Relaxed structures: Cmcm CaAg(001) on Fm-3m Cu(111)

4 cells of CaAg(001) on 15 of Cu(111), with [100] along [10-1]; the film is strained by −3.1% and −4.9% in the plane and +4.0% along its normal. The learned potential PET-MAD placed the film on the substrate, for up to three pairs of terminations. DFT then relaxed up to 6 Å on each side of the interface, with the rest of the substrate held and the rest of the film rigid, and the same atoms of each slab alone.

The interface (20 Ag, 20 Ca and 90 Cu atoms), relaxed in r2SCAN+rVV10:
130
Lattice="-7.5718 0 0 3.7859 -10.929 0 0 0 35.84" pbc="T T F"
Cu -2.523 -10.205 6.851
Cu 0.001 -10.205 6.851
Cu 2.524 -10.205 6.851
Cu -3.785 -8.019 6.851
Cu -1.261 -8.019 6.851
Cu 1.262 -8.019 6.851
Cu -5.047 -5.834 6.851
Cu -2.523 -5.834 6.851
Cu 0.001 -5.834 6.851
Cu -3.785 -3.648 6.851
Cu -1.261 -3.648 6.851
Cu 1.262 -3.648 6.851
Cu -5.047 -1.462 6.851
Cu -2.523 -1.462 6.851
Cu 0.001 -1.462 6.851
Cu -3.786 -9.477 8.879
Cu -1.262 -9.477 8.879
Cu 1.262 -9.477 8.879
Cu -2.524 -7.291 8.879
Cu 0 -7.291 8.879
Cu 2.524 -7.291 8.879
Cu -3.786 -5.106 8.879
Cu -1.262 -5.106 8.879
Cu 1.262 -5.106 8.879
Cu -5.048 -2.92 8.879
Cu -2.524 -2.92 8.879
Cu 0 -2.92 8.879
Cu -6.31 -0.734 8.879
Cu -3.786 -0.734 8.879
Cu -1.262 -0.734 8.879
Cu -3.781 -10.927 10.911
Cu -1.257 -10.927 10.911
Cu 1.267 -10.927 10.911
Cu -2.519 -8.741 10.911
Cu 0.005 -8.741 10.911
Cu 2.529 -8.741 10.911
Cu -3.781 -6.555 10.911
Cu -1.257 -6.555 10.911
Cu 1.267 -6.555 10.911
Cu -5.043 -4.369 10.911
Cu -2.519 -4.369 10.911
Cu 0.005 -4.369 10.911
Cu -6.305 -2.184 10.911
Cu -3.781 -2.184 10.911
Cu -1.257 -2.184 10.911
Cu -3.784 -3.663 12.95
Cu -1.249 -3.659 12.94
Cu 1.261 -3.656 12.94
Cu -5.05 -1.46 12.95
Cu -2.517 -1.463 12.948
Cu -2.518 -10.195 12.966
Cu 0.004 -10.188 12.961
Cu 2.522 -10.194 12.965
Cu -3.781 -8.015 12.98
Cu -1.263 -8.013 12.976
Cu 1.269 -8.013 12.975
Cu -5.037 -5.837 12.984
Cu -2.527 -5.835 12.99
Cu 0.002 -5.838 12.97
Cu 0.004 -1.455 12.955
Cu -2.492 -2.966 14.947
Cu -3.779 -9.49 15.029
Cu -1.245 -9.475 15.034
Cu 1.266 -9.469 15.044
Cu 0.008 -7.305 15.028
Cu -1.254 -5.11 15.032
Cu 1.277 -5.107 15.009
Cu -5.056 -2.955 14.957
Cu 0.016 -2.916 14.978
Cu -6.304 -0.722 15.01
Cu -3.779 -0.727 14.959
Cu -1.254 -0.723 14.995
Cu -5.029 -7.301 15.053
Cu -2.519 -7.298 15.057
Cu -3.775 -5.111 15.092
Cu -3.755 -2.25 16.855
Cu 1.253 -6.526 17.036
Cu 0.036 -4.297 17.03
Cu -6.241 -2.178 17.028
Cu -1.287 -2.188 16.985
Cu -2.542 -0.046 17.042
Cu -2.508 -8.807 17.082
Cu 2.546 -8.789 17.116
Cu -1.215 -6.548 17.075
Cu -4.998 -0.038 17.058
Cu 0.001 -0.049 17.134
Cu 0.018 -8.753 17.191
Cu -3.772 -6.592 17.167
Cu -5.041 -4.362 17.171
Cu -2.473 -4.374 17.218
Ag -2.32 -10.523 19.356
Ag 2.196 -10.456 19.361
Ag -0.22 -5.265 19.35
Ag -3.828 -5.043 19.413
Ca -0.094 -2.202 19.516
Ca -3.863 -1.806 19.463
Ca -2.072 -7.545 19.589
Ca 1.811 -7.457 19.585
Ca -0.088 -9.874 21.789
Ca -5.79 -4.392 21.823
Ag -5.814 -1.259 21.837
Ag -1.926 -1.246 21.836
Ag -3.883 -6.706 21.899
Ag -0.127 -6.74 21.878
Ca -2.005 -4.374 21.859
Ca -3.875 -9.828 21.964
Ag -1.995 -10.604 24.274
Ag 1.791 -10.604 24.274
Ca -1.993 -7.535 24.274
Ca 1.793 -7.535 24.274
Ag -3.888 -5.14 24.274
Ag -0.102 -5.14 24.274
Ca -3.886 -2.071 24.274
Ca -0.1 -2.071 24.274
Ca -3.886 -9.88 26.672
Ca -0.1 -9.88 26.672
Ag -3.886 -6.826 26.672
Ag -0.1 -6.826 26.672
Ca -5.779 -4.416 26.672
Ca -1.993 -4.416 26.672
Ag -5.779 -1.361 26.672
Ag -1.993 -1.361 26.672
Ag -1.996 -10.532 28.984
Ag 1.79 -10.532 28.984
Ca -1.996 -7.48 29.049
Ca 1.79 -7.48 29.049
Ag -3.889 -5.067 28.984
Ag -0.103 -5.067 28.984
Ca -3.889 -2.015 29.049
Ca -0.103 -2.015 29.049

The strained slab of Cmcm CaAg(001) alone (20 Ag and 20 Ca atoms), relaxed in r2SCAN+rVV10:
40
Lattice="-7.5718 0 0 3.7859 -10.929 0 0 0 23.04" pbc="T T F"
Ca -1.949 -7.65 6.671
Ca 1.758 -7.271 6.742
Ca -3.851 -2.185 6.671
Ca -0.142 -1.81 6.739
Ag -1.64 -10.608 6.818
Ag 1.376 -10.417 6.808
Ag -3.525 -5.142 6.818
Ag -0.505 -4.954 6.81
Ca -3.915 -9.869 9.056
Ag -3.811 -6.791 9.101
Ag -0.205 -6.716 9.095
Ca -5.803 -4.404 9.057
Ag -5.709 -1.326 9.101
Ag -2.104 -1.251 9.092
Ca -0.134 -9.764 9.258
Ca -2.022 -4.299 9.258
Ag -2.016 -10.549 11.54
Ag 1.77 -10.549 11.54
Ca -2.014 -7.479 11.54
Ca 1.772 -7.479 11.54
Ag -3.909 -5.084 11.54
Ag -0.123 -5.084 11.54
Ca -3.907 -2.015 11.54
Ca -0.122 -2.015 11.54
Ca -3.907 -9.825 13.938
Ca -0.121 -9.825 13.938
Ag -3.907 -6.77 13.938
Ag -0.121 -6.77 13.938
Ca -5.8 -4.36 13.938
Ca -2.014 -4.36 13.938
Ag -5.8 -1.305 13.938
Ag -2.014 -1.305 13.938
Ag -2.017 -10.476 16.251
Ag 1.769 -10.476 16.251
Ca -2.017 -7.424 16.316
Ca 1.769 -7.424 16.316
Ag -3.91 -5.012 16.251
Ag -0.124 -5.012 16.251
Ca -3.91 -1.959 16.316
Ca -0.124 -1.959 16.316
